Relaxed structures: amorphous C52H37Si11 at 1.723 g/cm³

A learned potential made each cell by melting and quenching, and DFT then relaxed it at 0 K.

A cell of the glass, at a fixed density (C70H50Si15), relaxed in r2SCAN+rVV10:
135
Lattice="10.8147 0 0 0 10.8147 0 0 0 10.8147" pbc="T T T"
H 4.406 8.167 0.201
H 4.543 2.295 0.304
C 4.047 3.268 0.286
C 9.074 5.145 0.327
C 9.548 9.585 0.368
C 7.635 5.414 0.518
C 5.609 6.438 0.461
C 3.081 6.502 0.519
H 2.335 7.313 0.477
H 6.947 0.18 0.581
C 9.336 3.655 0.699
H 8.371 3.133 0.782
H 4.397 4.011 0.995
C 0.221 1.296 1.347
H 1.251 4.992 1.512
C 0.932 0.014 1.628
C 7.092 0.418 1.64
Si 10.1 8.271 1.597
H 7.601 1.385 1.701
C 5.763 6.06 1.794
C 9.308 9.999 1.817
C 10.177 3.517 1.927
Si 8.962 6.311 1.865
H 3.024 0.508 2.008
C 7.078 5.427 1.991
C 3.355 6.252 1.989
H 6.101 0.526 2.094
C 0.301 2.543 2.1
C 2.268 10.541 2.133
C 10.363 0.175 2.223
H 7.363 9.189 2.249
H 5.661 2.995 2.337
C 7.895 10.145 2.347
C 1.288 5.166 2.595
C 4.57 6.099 2.6
C 2.62 9.319 2.565
Si 1.358 7.978 2.782
H 3.669 9.117 2.78
C 1.367 2.703 3.017
C 2.23 6.295 2.953
C 6.376 3.235 3.121
C 7.151 4.362 3.09
Si 10.309 4.959 3.135
H 10.324 0.503 3.265
C 1.796 3.966 3.334
H 1.836 1.82 3.407
H 7.946 10.353 3.425
H 3.99 2.847 3.753
C 4.45 5.906 4.113
C 6.442 2.378 4.301
H 4.817 4.903 4.335
C 2.884 5.875 4.327
H 8.602 2.312 4.425
H 10.042 9.399 4.371
C 2.466 4.427 4.507
C 3.999 2.134 4.569
H 8.988 7.121 4.573
Si 0.142 8.271 4.693
H 3.734 8.389 4.686
Si 7.965 4.459 4.831
C 5.308 1.726 4.912
C 7.679 2.368 5.025
C 5.238 6.894 4.97
H 2.393 0.166 5.093
C 4.721 8.183 5.085
H 2.596 6.504 5.175
C 2.742 2.136 5.343
C 9.809 6.97 5.29
Si 10.133 5.028 5.452
H 2.126 9.364 5.511
C 1.989 1.012 5.635
C 2.638 3.607 5.602
H 3.83 10.53 5.563
C 6.394 6.565 5.73
C 5.414 9.183 5.738
H 5.726 4.544 5.814
C 5.591 0.805 5.972
C 6.644 5.106 6.015
C 1.237 8.999 6.027
C 6.731 8.917 6.103
C 7.224 7.631 6.235
C 4.704 10.432 6.185
C 0.776 0.65 6.311
C 7.767 1.747 6.321
H 7.392 9.736 6.33
C 0.376 10.13 6.486
H 0.11 1.448 6.634
C 6.732 0.931 6.787
Si 9.086 7.776 6.814
H 8.683 1.872 6.884
C 2.833 4.039 7.02
C 9.846 9.718 7.048
H 3.758 3.588 7.421
C 7.047 4.839 7.456
Si 1.987 8.013 7.482
H 2.032 3.518 7.569
H 7.387 3.81 7.608
C 4.295 10.365 7.676
H 3.718 0.475 7.843
H 7.861 5.502 7.753
Si 2.928 5.811 7.798
H 4.387 6.13 7.754
C 9.324 10.635 7.915
C 6.753 0.102 8.037
H 9.977 0.665 8.141
H 6.202 5.011 8.128
C 3.394 9.184 8.217
H 0.454 4.691 8.531
C 5.587 10.395 8.475
H 4.109 8.448 8.612
C 8.078 10.63 8.75
H 9.393 2.819 8.837
C 0.78 8.151 8.896
H 9.141 5.091 9.025
Si 9.878 7.373 9.007
C 2.569 9.768 9.32
H 5.602 9.805 9.39
H 8.219 0.618 9.493
H 2.776 2.75 9.545
H 6.934 6.387 9.513
C 0.324 4.724 9.63
C 1.303 9.293 9.595
H 4.414 7.04 9.661
C 9.785 5.546 9.797
H 2.949 10.652 9.841
Si 8.385 9.049 9.871
Si 10.287 3.026 10.017
Si 2.225 5.208 10.035
C 3.063 3.545 10.239
H 1.346 1.603 10.454
C 6.743 6.1 10.535
H 7.094 8.611 10.462
C 0.264 1.435 10.605
C 4.385 7.097 10.748
Si 0.315 10.356 10.693

A cell of the glass, at a fixed density (C71H50Si15), relaxed in r2SCAN+rVV10:
136
Lattice="10.8476 0 0 0 10.8476 0 0 0 10.8476" pbc="T T T"
H 5.092 2.535 0.146
H 1.961 2.87 0.19
C 4.508 5.734 0.31
H 0.925 1.463 0.403
Si 4.881 0.133 0.465
C 10.331 4.291 0.627
C 9.83 5.657 0.683
H 5.504 5.934 0.697
C 9.004 8.773 0.834
C 1.607 2.142 0.925
H 6.902 6.891 0.9
C 8.041 9.699 0.901
Si 5.106 8.782 1.048
H 0.537 9.982 1.053
H 2.47 1.555 1.215
C 1.469 9.425 1.18
C 8.703 5.981 1.271
H 2.307 10.121 1.286
H 3.023 4.495 1.363
C 3.617 5.407 1.462
C 7.541 6.4 1.668
H 9.443 8.325 1.713
H 7.598 9.998 1.844
H 6.872 1.902 1.891
C 10.643 3.665 1.898
H 6.831 4.021 2.039
C 0.923 2.829 2.07
H 1.381 8.863 2.119
C 3.469 6.137 2.596
H 3.188 1.488 2.716
C 6.726 1.661 2.946
H 8.513 0.385 3.03
H 6.008 0.835 2.993
H 9.032 4.588 2.972
C 6.953 6.475 3.017
Si 4.093 7.868 2.971
C 6.459 4.077 3.061
C 10.004 4.131 3.087
H 2.767 5.717 3.321
C 1.472 2.704 3.369
H 9.026 8.336 3.437
C 2.631 1.903 3.545
H 8.789 2.065 3.485
C 8.077 1.24 3.552
C 6.402 5.386 3.619
C 6.931 7.799 3.638
C 6.227 2.887 3.678
H 10.183 6.45 3.923
C 5.724 8.423 3.853
C 8.263 8.272 4.215
H 1.036 10.644 4.243
C 10.52 4.089 4.367
C 5.613 9.722 4.417
C 0.953 3.428 4.522
H 6.519 10.314 4.546
H 7.979 0.99 4.615
H 5.959 5.518 4.606
Si 2.99 9.083 4.687
H 8.181 9.261 4.671
C 4.386 10.314 4.696
C 3.074 1.624 4.798
C 9.572 6.222 4.792
C 1.345 9.904 4.992
C 4.277 0.813 5.078
C 5.992 2.661 5.103
H 0.556 9.139 5.051
C 8.648 7.19 5.194
C 9.674 4.941 5.332
H 3.873 5.094 5.522
C 5.411 1.555 5.65
H 6.648 3.232 5.765
C 1.638 3.334 5.77
H 9.94 10.782 5.871
C 2.459 2.188 5.952
H 10.138 2.356 5.981
H 5.929 7.718 6.074
C 7.873 6.96 6.307
H 7.124 8.96 6.353
C 8.831 4.65 6.485
H 0.616 5.027 6.539
Si 3.037 5.54 6.67
C 6.822 7.96 6.67
Si 1.32 10.724 6.715
C 1.457 4.386 6.812
Si 3.117 7.892 6.752
H 7.064 0.937 6.877
C 5.976 0.998 6.921
C 9.543 2.302 6.883
C 10.285 10.842 6.911
C 7.958 5.703 6.965
C 2.537 1.248 7.082
H 5.577 10.845 7.103
C 8.773 3.42 7.243
C 9.559 1.106 7.573
H 5.718 1.608 7.787
Si 10.313 9.113 7.751
H 0.837 2.783 8.087
C 7.065 5.482 8.053
C 6.429 7.969 8.123
C 1.229 3.801 8.201
H 0.695 6.417 8.18
C 7.87 3.241 8.349
C 3.08 1.394 8.444
H 9.858 6.007 8.354
Si 4.683 8.638 8.371
Si 1.862 9.044 8.412
H 3.854 2.169 8.499
Si 4.36 5.937 8.523
C 6.205 6.553 8.586
C 8.75 0.955 8.745
H 2.183 3.67 8.724
C 6.92 4.251 8.693
H 7.163 8.501 8.736
C 10.833 5.947 8.867
C 7.862 2.017 9.063
C 0.319 4.535 9.129
H 2.342 1.633 9.228
Si 3.714 10.581 9.252
C 9.811 9.646 9.536
C 8.725 10.662 9.591
C 5.869 3.979 9.673
H 6.309 6.548 9.681
H 8.565 7.925 9.803
C 4.596 4.76 9.946
C 6.808 1.761 9.988
H 3.784 4.029 10.046
H 10.701 10.119 9.98
H 0.142 2.751 10.159
C 10.797 3.808 10.234
C 5.872 2.765 10.267
C 9.441 8.366 10.315
Si 10.661 6.951 10.424
Si 3.885 7.441 10.414
C 6.614 0.521 10.603
C 7.74 10.521 10.591
Si 1.73 8.157 10.662

A cell of the glass, at a fixed density (C70H50Si15), relaxed in r2SCAN+rVV10:
135
Lattice="10.8147 0 0 0 10.8147 0 0 0 10.8147" pbc="T T T"
H 2.331 2.651 0.072
C 4.694 3.678 0.051
H 10.33 5.128 0.062
H 1.035 6.019 0.161
H 7.864 6.206 0.184
C 6.584 0.449 0.771
Si 9.844 7.419 0.79
C 6.058 1.837 0.943
C 1.923 3.262 0.868
H 5.731 10.583 0.93
C 0.145 1.574 1.181
C 8.205 6.49 1.188
C 4.201 3.903 1.283
C 0.698 2.909 1.421
C 6.009 7.718 1.372
H 8.624 2.698 1.462
C 2.789 4.144 1.521
C 8.78 10.311 1.459
H 2.287 10.602 1.506
H 8.557 5.564 1.64
H 4.249 8.878 1.661
C 7.626 0.164 1.807
H 3.097 1.33 1.794
C 7.102 7.079 1.984
H 3.978 10.657 2.033
C 3.001 0.305 2.155
C 8.578 3.46 2.237
C 5.102 8.427 2.152
C 5.776 2.257 2.257
C 10.66 0.844 2.358
C 4.902 3.366 2.423
C 9.932 10.397 2.351
C 0.244 3.712 2.498
H 7.594 3.833 2.495
Si 10.791 8.684 2.562
C 9.666 3.951 2.847
C 2.464 4.666 2.773
H 4.26 5.727 2.824
C 7.424 0.633 3.139
C 1.178 4.467 3.245
C 6.408 1.624 3.398
H 2.181 2.342 3.361
C 7.126 7.033 3.387
C 3.681 5.131 3.549
C 5.28 8.579 3.528
C 2.601 0.286 3.637
C 0.329 1.222 3.68
C 4.584 3.886 3.676
C 1.759 1.576 4.012
H 4.641 9.26 4.077
Si 1.781 9.422 4.128
H 3.521 0.354 4.237
Si 9.582 5.256 4.168
H 3.573 7.1 4.218
Si 9.553 7.639 4.177
C 6.247 7.828 4.175
C 8.079 6.355 4.306
Si 8.612 0.07 4.456
H 1.409 6.827 4.498
C 6.085 2.164 4.678
C 3.395 6.124 4.677
C 10.38 0.778 4.76
C 5.139 3.262 4.807
Si 0.819 4.751 5.058
C 1.962 6.214 5.241
C 9.16 9.082 5.292
C 1.866 1.943 5.492
H 4.159 6.068 5.454
Si 10.804 9.871 5.487
C 6.505 7.616 5.639
H 6.728 5.375 5.673
C 7.345 6.289 5.652
H 3.78 8.735 5.731
C 2.709 8.943 5.791
C 7.837 0.789 5.934
H 2.87 1.701 5.856
C 6.76 1.702 5.882
C 1.51 3.35 6.099
C 4.735 3.719 6.084
H 4.029 4.523 6.163
H 5.602 7.58 6.257
H 2.444 3.829 6.405
Si 0.399 1.274 6.544
Si 1.816 7.432 6.584
Si 8.084 8.311 6.583
H 9.268 5.987 6.7
H 0.36 7.724 6.686
C 2.391 9.957 6.779
H 4.107 0.369 6.912
C 8.285 6.444 6.854
C 1.022 10.315 7.033
C 6.311 2.215 7.104
C 5.238 3.154 7.218
H 9.597 3.841 7.308
Si 8.928 0.722 7.403
C 0.748 2.938 7.399
C 3.519 10.527 7.571
H 4.219 9.747 7.894
C 10.478 3.828 7.959
H 7.566 4.844 8.147
H 0.003 4.866 8.071
C 7.672 5.937 8.149
H 1.506 2.72 8.17
H 6.672 6.359 8.309
H 3.186 0.303 8.428
C 6.823 1.965 8.43
C 2.348 7.241 8.363
H 3.44 7.166 8.462
Si 8.867 9.439 8.458
C 4.993 3.352 8.606
H 1.953 6.281 8.717
Si 0.426 9.609 8.684
C 8.069 1.529 8.758
H 10.152 3.488 8.947
H 8.287 6.216 9.011
C 5.88 2.572 9.311
C 1.798 8.395 9.255
H 3.083 4.025 9.43
H 4.334 5.243 9.406
C 4.166 4.164 9.533
H 2.614 9.095 9.484
H 10.751 6.277 9.602
H 8.411 1.593 9.789
H 0.865 1.645 10.014
H 1.508 8.01 10.237
H 6.622 8.152 10.154
C 0.005 10.556 10.212
H 5.778 6.622 10.352
H 4.869 8.145 10.422
H 6.949 0.255 10.577
C 0.319 0.987 10.696
C 5.686 2.668 10.708
C 10.802 6.095 10.678
C 5.808 7.659 10.702
Si 9.358 9.511 10.724

A cell of the glass, at a fixed density (C70H50Si14), relaxed in r2SCAN+rVV10:
134
Lattice="10.737 0 0 0 10.737 0 0 0 10.737" pbc="T T T"
H 10.005 9.112 0.086
C 4.624 0.971 0.162
H 9.688 1.233 0.253
C 7.566 0.844 0.378
H 2.739 7.47 0.388
H 1.575 9.014 0.408
C 9.334 6.327 0.523
Si 5.037 4.935 0.625
C 8.367 5.137 0.652
H 6.406 9.801 0.727
C 7.453 10.136 0.703
Si 6.188 1.862 0.847
H 0.725 5.237 0.814
H 3.865 0.892 0.955
H 8.929 4.27 1.036
C 1.585 5.813 1.161
C 9.674 7.073 1.616
Si 3.045 4.815 1.887
Si 6.926 5.522 1.889
C 0.134 7.761 2.05
C 1.252 6.915 2.15
H 4.669 7.717 2.271
Si 8.158 9.575 2.383
H 8.361 1.526 2.524
C 9.986 10.134 2.548
C 0.24 9.121 2.601
Si 8.211 7.29 2.692
C 10.355 0.756 2.837
C 5.822 2.167 2.775
C 9.363 1.77 2.868
C 2.715 3.24 3.001
C 1.004 1.163 3.089
C 1.334 2.615 3.125
C 9.669 3.082 3.138
C 0.266 3.494 3.238
H 8.879 3.823 3.222
C 3.382 6.206 3.2
C 2.203 7.141 3.167
C 4.608 7.117 3.19
Si 4.045 2.016 3.301
H 5.542 6.574 3.313
C 1.473 9.481 3.256
C 1.891 0.102 3.388
H 0.471 4.556 3.359
Si 5.967 3.981 3.523
H 3.973 10.297 3.662
C 3.294 0.395 3.887
C 2.164 8.362 3.874
C 7.152 10.032 3.872
Si 6.594 0.967 3.979
H 4.58 7.804 4.038
Si 3.739 4.586 4.202
C 8.565 7.275 4.509
H 9.371 7.983 4.733
H 8.839 6.283 4.884
H 3.316 0.482 4.985
C 6.828 9.124 4.974
C 7.253 7.709 5.066
H 1.213 5.98 5.17
H 2.201 2.774 5.345
C 6.496 4.001 5.329
C 2.416 8.527 5.29
H 9.302 10.474 5.475
H 2.645 9.528 5.644
C 6.21 1.409 5.666
C 6.456 6.732 5.681
C 6.753 5.219 5.977
H 10.233 2.314 6.123
C 6.282 2.774 6.138
H 9.404 3.884 6.106
C 1.662 6.229 6.139
C 6.04 9.587 6.091
C 2.046 7.648 6.25
H 10.609 9.62 6.338
C 2.173 2.649 6.423
Si 3.233 5.142 6.382
C 9.636 10.105 6.446
C 5.925 0.273 6.502
C 5.395 7.23 6.49
H 1.679 1.743 6.747
C 9.691 3.038 6.731
H 8.905 9.389 6.827
H 0.955 5.949 6.933
C 5.383 8.599 6.856
H 9.71 0.207 7.137
H 8.792 2.573 7.138
C 2.653 3.596 7.246
C 4.478 6.317 7.193
H 8.542 6.749 7.202
H 2.072 8.022 7.271
C 7.185 5.09 7.352
C 6.054 2.937 7.519
H 10.322 3.392 7.548
C 5.439 0.573 7.82
C 8.153 5.963 7.839
H 3.595 8.86 7.981
H 0.977 10.633 8.029
C 5.459 1.886 8.25
C 6.632 4.075 8.174
H 10.143 7.7 8.172
C 4.683 8.925 8.154
H 2.432 0.811 8.378
H 0.831 1.565 8.546
C 4.34 6.571 8.514
C 1.398 0.647 8.703
C 4.945 10.286 8.742
Si 2.654 3.585 9.106
C 8.605 5.774 9.121
H 6.144 7.628 9.076
C 5.051 7.767 9.08
H 10.153 9.74 9.193
C 10.165 7.687 9.262
H 1.955 8.971 9.427
H 8.924 0.79 9.469
C 6.852 4.113 9.584
Si 4.557 2.427 9.747
H 1.405 3.234 9.836
Si 3.48 5.617 9.783
C 9.546 6.624 9.85
C 10.551 8.986 9.885
C 7.904 4.914 10
C 4.604 10.487 10.049
C 1.369 0.168 10.145
H 8.684 2.409 10.139
H 1.439 6.95 10.054
H 4.758 7.943 10.118
C 1.27 9.394 10.173
C 8.77 1.352 10.404
C 5.911 3.447 10.569
H 4.159 9.631 10.55
H 2.253 0.51 10.677
H 0.523 0.586 10.689
C 2.222 6.593 10.724
H 7.961 9.513 10.688

A cell of the glass, at a fixed density (C70H50Si15), relaxed in r2SCAN+rVV10:
135
Lattice="10.8147 0 0 0 10.8147 0 0 0 10.8147" pbc="T T T"
C 9.521 10.47 0.093
C 5.051 3.679 0.266
H 9.761 7.872 0.351
H 2.064 5.11 0.648
C 5.743 9.636 0.634
C 7.793 5.25 0.691
Si 5.923 5.293 0.741
H 3.162 0.79 0.846
C 9.168 1.968 0.885
H 10.375 5.727 0.945
C 7.122 10.303 0.852
C 9.609 3.289 0.978
H 7.287 7.672 1.132
H 9.488 10.235 1.167
H 0.806 0.739 1.347
H 5.004 1.182 1.387
C 2.804 1.616 1.465
Si 3.685 3.27 1.485
C 7.032 0.783 1.562
H 0.764 2.549 1.565
C 2.378 4.584 1.55
H 7.623 9.639 1.584
C 1.305 1.629 1.708
C 7.99 1.725 1.696
Si 8.596 4.318 2.08
C 5.727 1.099 2.194
Si 2.754 8.377 2.346
Si 4.878 9.377 2.293
H 0.984 5.72 2.576
C 7.719 2.841 2.691
C 1.736 4.942 2.674
H 10.183 7.055 2.778
Si 5.185 5.34 3.035
C 4.545 3.6 3.141
C 5.191 0.125 3.247
Si 2.197 1.249 3.264
Si 5.998 2.539 3.274
H 8.36 2.602 3.549
C 5.734 8.242 3.45
H 4.238 0.538 3.606
Si 4.193 7.214 3.783
C 10.159 6.863 3.857
Si 1.898 9.87 3.921
C 1.928 4.479 4.106
Si 9.096 5.316 4.074
H 0.42 9.727 4.079
H 0.385 6.787 4.176
Si 3.185 3.069 4.295
H 9.723 7.751 4.314
C 6.157 0.222 4.398
H 0.958 4.168 4.519
C 6.568 8.598 4.489
Si 6.903 5.816 4.56
H 2.216 5.355 4.707
C 6.393 1.55 4.823
C 6.903 9.961 4.87
H 9.91 3.161 5.246
H 2.42 9.831 5.326
C 9.188 3.935 5.511
C 6.958 7.522 5.458
C 7.522 1.909 5.614
C 3.889 7.372 5.675
C 7.993 10.261 5.745
C 7.808 3.331 5.766
H 2.804 7.205 5.778
H 4.034 8.44 5.881
C 8.399 0.813 6.003
C 6.759 4.322 6.013
H 0.162 7.528 6.019
H 9.003 7.057 6.086
H 6.152 7.508 6.181
C 8.782 9.176 6.2
C 8.215 7.785 6.297
Si 4.195 2.566 6.376
C 5.351 4.071 6.386
H 9.575 4.45 6.406
H 4.384 0.088 6.468
C 9.679 0.988 6.566
C 4.429 5.083 6.628
C 10.094 9.403 6.57
H 7.19 5.091 6.687
C 4.55 6.551 6.73
C 10.531 10.73 6.71
H 10.032 1.973 6.846
C 0.203 8.261 6.825
H 1.229 8.606 6.912
H 0.751 0.091 6.965
C 3.11 4.74 7.057
H 2.43 5.569 7.132
C 4.257 0.89 7.209
C 2.882 3.422 7.356
H 7.968 7.613 7.355
H 3.347 9.336 7.613
H 10.749 7.739 7.748
H 5.167 0.818 7.831
H 0.839 5.459 7.894
C 4.964 7.048 7.926
C 3.043 0.564 8.065
H 5.051 8.125 8.057
C 1.919 2.829 8.206
C 2.014 1.37 8.501
C 3.117 9.94 8.5
H 7.203 9.258 8.662
C 1.136 5.136 8.905
H 4.844 5.171 8.929
C 1.057 3.634 8.953
H 2.202 5.395 8.966
H 2.637 7.358 8.965
C 5.152 6.207 9.07
H 4.02 9.836 9.13
C 1.941 9.336 9.205
C 0.96 0.774 9.344
H 8.595 8.415 9.316
H 6.319 3.116 9.446
C 1.84 7.98 9.363
H 8.344 6.066 9.585
C 7.701 8.975 9.597
C 0.896 10.211 9.624
H 7.785 0.309 9.779
H 4.898 1.987 9.799
C 0.158 3.054 9.867
C 0.386 6.005 9.865
C 10.81 1.635 9.966
C 0.695 7.358 9.968
C 5.44 2.899 10.061
C 5.575 6.595 10.296
C 10.624 9.618 10.355
C 8.031 10.256 10.403
C 8.652 5.624 10.537
C 10.594 8.271 10.59
C 10.176 5.37 10.733
C 9.816 1.114 10.806
C 10.32 3.872 10.784
Si 6.502 8.102 10.759
H 5.112 10.205 10.754
